Relaxed structures: P4/mmm TaRu(110) on Fd-3m HfW2(111)

7 cells of TaRu(110) on 4 of HfW2(111), with [2-21] along [1-21]; the film is strained by +0.7% and −3.4% in the plane and +2.1% along its normal. The learned potential PET-MAD placed the film on the substrate, for up to three pairs of terminations. DFT then relaxed up to 6 Å on each side of the interface, with the rest of the substrate held and the rest of the film rigid, and the same atoms of each slab alone.

The interface (24 Hf, 42 Ru, 42 Ta and 48 W atoms), relaxed in r2SCAN+rVV10:
156
Lattice="0 9.2568 0 -10.6888 0 0 0 0 38.4" pbc="T T F"
Hf -8.01 1.549 6.896
Hf -2.666 1.549 6.896
Hf -10.682 6.177 6.896
Hf -5.338 6.177 6.896
W -10.678 0.003 7.31
W -5.334 0.003 7.31
W -8.006 4.631 7.31
W -2.661 4.631 7.31
Hf -10.677 3.09 7.816
Hf -5.332 3.09 7.816
Hf -8.004 7.718 7.816
Hf -2.66 7.718 7.816
W -9.349 0.771 9.428
W -6.676 0.772 9.431
W -4.004 0.771 9.428
W -1.332 0.772 9.431
W -8.011 3.085 9.431
W -2.667 3.085 9.431
W -9.348 5.401 9.431
W -6.676 5.4 9.428
W -4.004 5.401 9.431
W -1.332 5.4 9.428
W -10.684 7.713 9.431
W -5.339 7.713 9.431
Hf -10.686 3.086 11.068
Hf -5.341 3.086 11.068
Hf -8.013 7.715 11.068
Hf -2.669 7.715 11.068
W -8.015 1.542 11.605
W -2.67 1.542 11.605
W -10.687 6.17 11.605
W -5.343 6.17 11.605
Hf -5.344 0 12.159
Hf 0 0 12.159
Hf -8.017 4.628 12.159
Hf -2.672 4.628 12.159
W -8.011 0.006 13.812
W -2.67 0.008 13.772
W -9.335 2.314 13.816
W -6.682 2.32 13.802
W -4.007 2.317 13.786
W -1.325 2.319 13.801
W -10.673 4.627 13.799
W -5.349 4.633 13.793
W -9.346 6.948 13.804
W -6.684 6.947 13.807
W -4.012 6.941 13.77
W -1.327 6.946 13.769
Hf -10.668 0.017 15.438
Hf -5.356 0.003 15.446
Hf -2.651 4.623 15.41
Hf -8.005 4.638 15.477
W -2.69 7.724 15.919
W -10.658 3.08 16.001
W -5.333 3.097 15.966
W -8.025 7.72 16.017
Hf -2.673 1.55 16.515
Hf -10.658 6.168 16.502
Hf -5.354 6.189 16.538
Hf -7.963 1.557 16.627
W -1.408 8.528 18.033
W -3.867 3.9 18.07
W -2.66 6.171 18.057
W -4.084 8.461 18.129
W -5.271 1.544 18.159
W -0.059 1.492 18.224
W -1.23 3.845 18.151
W -6.557 3.966 18.21
W -8.042 6.137 18.235
W -9.397 8.48 18.193
W -6.702 8.501 18.216
W -9.207 3.732 18.263
Ru -0.216 6.398 19.348
Ta -2.954 1.317 19.758
Ta -5.213 6.211 19.762
Ta -6.902 2.067 20.312
Ru -4.705 3.488 20.432
Ta -2.346 4.79 20.39
Ru -2.718 7.635 20.409
Ru -9.086 1.143 20.518
Ru -5.503 8.843 20.47
Ta -0.379 8.919 20.474
Ru -7.34 4.862 20.619
Ta -8.097 7.574 20.625
Ru -0.92 2.437 20.671
Ta -9.922 4.463 20.681
Ta -1.109 6.845 22.362
Ta -2.81 2.891 22.473
Ta -4.135 8.231 22.483
Ta -7.291 0.123 22.592
Ru -1.924 0.367 22.636
Ru -4.972 1.532 22.61
Ta -5.78 4.195 22.582
Ru -3.522 5.576 22.637
Ru -6.271 6.8 22.593
Ta -10.278 1.855 22.73
Ru -7.976 2.908 22.738
Ru -9.804 8.459 22.747
Ru -0.646 4.388 22.838
Ta -8.767 5.787 22.85
Ta -3.496 0.979 24.774
Ta -6.591 2.092 24.765
Ru -4.28 3.569 24.839
Ta -9.582 3.84 24.82
Ru -7.09 4.802 24.839
Ta -2.079 4.966 24.819
Ta -5.016 6.255 24.81
Ru -10.6 6.42 24.85
Ta -8.069 7.607 24.762
Ru -2.732 7.596 24.802
Ru -5.601 8.788 24.797
Ta -0.514 8.972 24.818
Ru -8.995 1.095 24.936
Ru -1.289 2.36 24.881
Ta -7.34 0.327 27.023
Ru -1.997 0.329 27.034
Ta -10.394 1.65 27.023
Ru -5.051 1.651 27.034
Ru -8.105 2.973 27.034
Ta -2.759 2.972 27.023
Ta -5.813 4.294 27.023
Ru -0.47 4.296 27.034
Ta -8.867 5.617 27.023
Ru -3.524 5.618 27.034
Ru -6.578 6.941 27.034
Ta -1.232 6.939 27.023
Ru -9.632 8.263 27.034
Ta -4.286 8.262 27.023
Ru -8.871 0.991 29.184
Ru -1.236 2.313 29.184
Ru -4.29 3.636 29.184
Ru -7.344 4.958 29.184
Ru -10.398 6.281 29.184
Ru -2.763 7.603 29.184
Ru -5.817 8.925 29.184
Ta -3.524 0.99 29.285
Ta -6.578 2.312 29.285
Ta -9.632 3.635 29.285
Ta -1.997 4.957 29.285
Ta -5.051 6.28 29.285
Ta -8.105 7.602 29.285
Ta -0.47 8.924 29.285
Ru -1.992 0.332 31.286
Ru -5.046 1.654 31.286
Ru -8.1 2.977 31.286
Ru -0.465 4.299 31.286
Ru -3.519 5.621 31.286
Ru -6.573 6.944 31.286
Ru -9.627 8.266 31.286
Ta -7.338 0.332 31.51
Ta -10.392 1.654 31.51
Ta -2.757 2.976 31.51
Ta -5.811 4.299 31.51
Ta -8.865 5.621 31.51
Ta -1.231 6.944 31.51
Ta -4.285 8.266 31.51

The strained slab of P4/mmm TaRu(110) alone (42 Ru and 42 Ta atoms), relaxed in r2SCAN+rVV10:
84
Lattice="0 9.2568 0 -10.6888 0 0 0 0 25.6" pbc="T T F"
Ta -9.577 3.651 7.128
Ta -8.038 7.654 7.141
Ta -6.512 2.427 7.204
Ta -1.95 4.868 7.247
Ta -0.416 8.926 7.169
Ru -8.828 1.057 7.417
Ru -7.294 5.019 7.445
Ru -10.299 6.278 7.43
Ta -4.947 6.477 7.424
Ru -5.875 9.03 7.445
Ta -3.484 0.934 7.539
Ru -1.123 2.316 7.467
Ru -4.26 3.697 7.503
Ru -2.552 7.52 7.471
Ta -7.329 0.427 9.425
Ta -10.295 1.66 9.419
Ta -8.829 5.642 9.407
Ru -1.667 0.17 9.532
Ru -5.267 1.884 9.539
Ru -8.088 3.079 9.506
Ru -0.34 4.229 9.511
Ta -5.718 4.551 9.492
Ru -3.228 5.481 9.538
Ta -1.117 6.861 9.462
Ru -6.763 7.143 9.503
Ru -9.564 8.277 9.503
Ta -2.753 2.773 9.611
Ta -4.214 8.321 9.572
Ta -3.485 0.93 11.62
Ta -4.933 6.522 11.583
Ru -8.808 1.023 11.708
Ru -0.981 2.192 11.701
Ta -6.557 2.422 11.706
Ta -9.554 3.66 11.717
Ru -4.407 3.788 11.738
Ta -1.961 4.757 11.703
Ru -7.323 5.055 11.708
Ru -10.306 6.244 11.707
Ru -2.467 7.449 11.699
Ta -8.073 7.633 11.715
Ta -0.366 8.895 11.722
Ru -5.971 9.093 11.689
Ta -7.281 0.346 13.895
Ru -1.938 0.347 13.907
Ta -10.335 1.668 13.895
Ru -4.992 1.669 13.907
Ru -8.046 2.992 13.907
Ta -2.7 2.991 13.895
Ta -5.754 4.313 13.895
Ru -0.411 4.314 13.907
Ta -8.808 5.635 13.895
Ru -3.465 5.637 13.907
Ru -6.519 6.959 13.907
Ta -1.173 6.958 13.895
Ru -9.573 8.281 13.907
Ta -4.227 8.28 13.895
Ru -8.812 1.01 16.056
Ru -1.177 2.332 16.056
Ru -4.231 3.654 16.056
Ru -7.285 4.977 16.056
Ru -10.339 6.299 16.056
Ru -2.704 7.622 16.056
Ru -5.758 8.944 16.056
Ta -3.465 1.008 16.157
Ta -6.519 2.331 16.157
Ta -9.573 3.653 16.157
Ta -1.938 4.976 16.157
Ta -4.992 6.298 16.157
Ta -8.046 7.62 16.157
Ta -0.411 8.943 16.157
Ru -1.934 0.35 18.158
Ru -4.988 1.673 18.158
Ru -8.042 2.995 18.158
Ru -0.407 4.317 18.158
Ru -3.461 5.64 18.158
Ru -6.515 6.962 18.158
Ru -9.569 8.284 18.158
Ta -7.28 0.35 18.383
Ta -10.334 1.673 18.383
Ta -2.699 2.995 18.383
Ta -5.753 4.317 18.383
Ta -8.807 5.64 18.383
Ta -1.172 6.962 18.383
Ta -4.226 8.284 18.383

The interface (24 Hf, 42 Ru, 42 Ta and 48 W atoms), relaxed in r2SCAN+rVV10:
156
Lattice="0 9.2568 0 -10.6888 0 0 0 0 38.4" pbc="T T F"
W -9.372 0.75 7.067
W -4.027 0.75 7.067
W -6.654 0.751 7.07
W -1.309 0.751 7.07
W -8.017 3.108 7.069
W -2.672 3.108 7.069
W -9.326 5.379 7.07
W -6.699 5.378 7.067
W -3.981 5.379 7.07
W -1.355 5.378 7.067
W -5.344 7.736 7.069
W 0 7.736 7.069
Hf -10.687 3.085 8.548
Hf -5.342 3.085 8.548
Hf -8.015 7.713 8.548
Hf -2.67 7.713 8.548
W -8.015 1.541 9.175
W -2.67 1.541 9.175
W -10.687 6.17 9.175
W -5.342 6.17 9.175
Hf -8.016 4.627 9.679
Hf -2.671 4.627 9.679
Hf -5.343 9.256 9.679
Hf 0.001 9.256 9.679
W -9.353 2.314 11.346
W -6.679 2.314 11.345
W -4.009 2.314 11.346
W -1.334 2.314 11.345
W -5.344 4.626 11.344
W 0 4.626 11.344
W -9.351 6.943 11.345
W -6.681 6.942 11.346
W -4.007 6.943 11.345
W -1.336 6.942 11.346
W -8.017 9.254 11.344
W -2.672 9.254 11.344
Hf -5.344 0 12.987
Hf 0 0 12.987
Hf -8.017 4.628 12.987
Hf -2.672 4.628 12.987
W -10.684 3.09 13.52
W -5.352 3.091 13.524
W -8.015 7.715 13.54
W -2.665 7.716 13.521
Hf -8.012 1.541 14.09
Hf -2.669 1.538 14.087
Hf -10.681 6.177 14.085
Hf -5.354 6.176 14.088
W -10.677 1.533 15.698
W -5.334 1.532 15.694
W -9.348 3.874 15.715
W -6.71 3.871 15.729
W -4.018 3.855 15.689
W -1.361 3.866 15.686
W -2.675 6.154 15.694
W -9.338 8.492 15.727
W -6.654 8.497 15.726
W -4.005 8.484 15.707
W -1.315 8.492 15.701
W -8.02 6.168 15.764
Hf -10.664 6.181 17.327
Hf -5.376 6.183 17.336
Hf -2.643 1.53 17.408
Hf -8.002 1.558 17.396
W -10.637 0.061 17.98
W -2.794 4.562 17.995
W -5.19 9.25 17.989
Hf -5.368 3.053 18.137
Hf -0.037 3.109 18.068
W -8.125 4.61 18.115
Hf -2.642 7.595 18.146
Hf -7.955 7.83 18.248
Ta -6.363 0.919 20.201
Ta -4.514 5.139 20.185
Ru -10.171 5.217 20.195
Ta -0.108 7.718 20.17
Ru -0.921 1.139 20.302
Ru -3.893 2.389 20.302
Ta -9.117 2.726 20.312
Ta -1.652 3.701 20.286
Ru -5.296 7.573 20.263
Ru -8.757 0.009 20.358
Ru -6.669 3.594 20.357
Ta -7.652 6.114 20.411
Ta -3.185 9.156 20.361
Ru -2.3 6.401 20.476
Ta -7.032 8.182 22.328
Ta -8.44 4.448 22.445
Ru -4.852 0.463 22.484
Ta -9.992 0.622 22.458
Ru -7.578 1.693 22.532
Ta -5.349 3.051 22.464
Ru -0.24 3.161 22.484
Ru -3.096 4.358 22.521
Ru -5.892 5.583 22.514
Ta -0.819 5.703 22.477
Ru -9.391 7.169 22.463
Ru -1.433 8.331 22.545
Ta -2.435 1.595 22.575
Ta -3.807 7.177 22.552
Ta -7.757 6.221 24.523
Ta -9.124 2.603 24.578
Ta -6.2 1.035 24.665
Ru -0.628 1.049 24.703
Ru -4.006 2.468 24.709
Ta -1.639 3.593 24.689
Ru -6.738 3.661 24.704
Ru -10.159 5.131 24.694
Ta -4.579 5.175 24.693
Ru -2.229 6.296 24.69
Ta -0.048 7.732 24.693
Ru -5.589 7.751 24.673
Ru -8.464 9.021 24.682
Ta -3.129 9.029 24.683
Ta -9.978 0.425 26.866
Ru -4.635 0.426 26.877
Ru -7.689 1.748 26.877
Ta -2.343 1.747 26.866
Ta -5.397 3.069 26.866
Ru -0.054 3.071 26.877
Ta -8.451 4.392 26.866
Ru -3.108 4.393 26.877
Ru -6.162 5.716 26.877
Ta -0.816 5.714 26.866
Ru -9.216 7.038 26.877
Ta -3.87 7.037 26.866
Ta -6.924 8.359 26.866
Ru -1.581 8.36 26.877
Ru -0.82 1.089 29.026
Ru -3.874 2.411 29.026
Ru -6.928 3.733 29.026
Ru -9.982 5.056 29.026
Ru -2.347 6.378 29.026
Ru -5.401 7.701 29.026
Ru -8.455 9.023 29.026
Ta -6.161 1.087 29.127
Ta -9.215 2.41 29.127
Ta -1.58 3.732 29.127
Ta -4.634 5.055 29.127
Ta -7.688 6.377 29.127
Ta -0.053 7.699 29.127
Ta -3.107 9.022 29.127
Ru -4.63 0.429 31.128
Ru -7.684 1.752 31.128
Ru -0.049 3.074 31.128
Ru -3.103 4.396 31.128
Ru -6.157 5.719 31.128
Ru -9.211 7.041 31.128
Ru -1.576 8.364 31.128
Ta -9.976 0.429 31.353
Ta -2.341 1.751 31.353
Ta -5.395 3.074 31.353
Ta -8.449 4.396 31.353
Ta -0.814 5.719 31.353
Ta -3.868 7.041 31.353
Ta -6.922 8.363 31.353
